Relaxed structures from a DFT study of the aqueous oxidation of the Ge-H bond of GeH(GeH3)2-H (a cluster model of germanium) by Br2; 3 further explicit waters

They can include metastable forms and fragments. Learned potentials proposed many of the starting structures.

The reactants' complex (2 Br, 3 Ge, 14 H and 3 O atoms, singlet), relaxed in B3LYP-D4 in a continuum of water:
22
pbc="F F F"
Ge -1.262 1.767 -1.585
Ge 0.951 0.785 -1.282
Ge 2.315 1.552 0.591
H 0.606 -0.762 -0.864
Br 0.744 -5.035 -1.618
Br 0.714 -2.556 -1.263
O 1.263 -1.6 2.506
O -0.983 -0.126 1.86
O -2.697 -1.361 0.068
H -1.121 3.044 -2.434
H -1.847 2.116 -0.207
H -2.181 0.761 -2.303
H 1.741 0.631 -2.597
H 1.394 1.903 1.771
H 3.298 0.441 1.003
H 3.096 2.803 0.146
H 0.48 -1.069 2.227
H 1.965 -1.338 1.893
H -1.58 -0.534 1.19
H -0.743 0.737 1.489
H -3.611 -1.093 0.253
H -2.541 -1.065 -0.844

The products' complex (2 Br, 3 Ge, 14 H and 3 O atoms, singlet), relaxed in B3LYP-D4 in a continuum of water:
22
pbc="F F F"
Ge -1.334 1.652 -0.202
Ge -2.295 -0.281 0.953
Ge -1.013 -1.357 2.729
H 1.283 0.164 1.052
Br 1.615 -0.01 -3.913
Br -2.51 -1.995 -0.756
O 2.366 1.763 -1.271
O 1.925 -0.098 0.367
O 0.935 -1.751 -1.235
H -2.451 2.667 -0.503
H -0.687 1.176 -1.51
H -0.274 2.302 0.706
H -3.773 -0.07 1.343
H 0.375 -1.743 2.19
H -1.759 -2.619 3.198
H -0.862 -0.368 3.899
H 2.134 1.324 -2.13
H 1.719 2.48 -1.169
H 2.102 0.729 -0.254
H 1.464 -0.823 -0.248
H -0.032 -1.847 -1.143
H 1.072 -1.293 -2.104

A reactant or product on its own (1 Br, 3 Ge and 7 H atoms, singlet), relaxed in B3LYP-D4 in a continuum of water:
11
pbc="F F F"
Ge -1.133 0.191 1.788
Ge 0.768 0.299 0.262
Ge 0.499 -0.742 -1.928
Br 1.033 2.653 -0.211
H -1.39 -1.276 2.182
H -2.369 0.76 1.069
H -0.834 1.027 3.046
H 2.111 -0.049 0.939
H 0.35 -2.265 -1.755
H 1.729 -0.432 -2.8
H -0.765 -0.167 -2.591
